Relaxed structures from a DFT study of the recoil ejection of F from the surface of Si(100)-(2×1), with one H on each dimer atom, then modified (H replaced by F: 0.8 per nm²)

They can include metastable forms, forms that only their symmetry keeps from distorting, and reference structures, such as a clean host or a free molecule. Many lattices were held, and may come from another functional. Learned potentials proposed many of the starting structures, and made any amorphous part.

A slab (1 F, 23 H and 56 Si atoms), relaxed in r2SCAN with the first 32 atoms held:
80
Lattice="10.8715 0 0 0 10.8715 0 0 0 24.4" pbc="T T F"
H 0.806 0.806 2.006
H 6.239 0.804 2
H 1.912 1.912 2.006
H 7.35 1.914 2
H 3.524 3.524 2.006
H 8.957 3.522 2
H 4.63 4.63 2.006
H 10.068 4.632 2
H 0.804 6.239 2
H 6.242 6.242 2.006
H 7.348 7.348 2.006
H 1.914 7.35 2
H 3.522 8.957 2
H 8.959 8.959 2.006
H 4.632 10.068 2
H 10.066 10.066 2.006
Si 0 0 2.928
Si 5.436 0 2.928
Si 2.718 2.718 2.928
Si 8.154 2.718 2.928
Si 0 5.436 2.928
Si 5.436 5.436 2.928
Si 2.718 8.154 2.928
Si 8.154 8.154 2.928
Si 4.077 1.359 4.287
Si 9.513 1.359 4.287
Si 1.359 4.077 4.287
Si 6.795 4.077 4.287
Si 4.077 6.795 4.287
Si 9.513 6.795 4.287
Si 1.359 9.513 4.287
Si 6.795 9.513 4.287
Si 8.131 0.021 5.643
Si 5.459 2.696 5.643
Si 10.848 2.741 5.643
Si 8.176 5.413 5.643
Si 2.697 5.458 5.643
Si 0.022 8.13 5.643
Si 5.411 8.178 5.643
Si 2.74 10.849 5.643
Si 1.358 1.36 6.916
Si 4.08 4.078 6.919
Si 6.794 6.796 6.915
Si 9.512 9.51 6.919
Si 6.795 1.358 7.081
Si 9.512 4.077 7.083
Si 1.36 6.795 7.081
Si 4.075 9.514 7.085
Si 10.87 0.001 8.232
Si 2.717 2.72 8.232
Si 5.436 5.443 8.236
Si 8.147 8.154 8.236
Si 5.433 0.005 8.484
Si 8.154 2.714 8.481
Si 0.004 5.435 8.481
Si 2.713 8.156 8.484
Si 9.59 1.282 9.726
Si 3.997 1.44 9.725
Si 1.436 4 9.725
Si 6.716 4.145 9.723
Si 4.148 6.723 9.726
Si 9.445 6.874 9.722
Si 6.867 9.442 9.726
Si 1.278 9.593 9.726
Si 2.208 0.51 10.944
Si 0.505 2.213 10.946
Si 4.924 3.228 10.947
Si 3.223 4.932 10.945
Si 7.636 5.954 10.913
Si 5.931 7.659 10.942
Si 10.362 8.666 10.946
Si 8.658 10.367 10.945
H 2.587 0.131 12.336
H 0.127 2.592 12.337
H 5.305 2.849 12.337
H 2.844 5.31 12.337
H 5.573 8.017 12.345
H 10.741 8.285 12.336
H 8.28 10.746 12.337
F 8.047 5.544 12.428
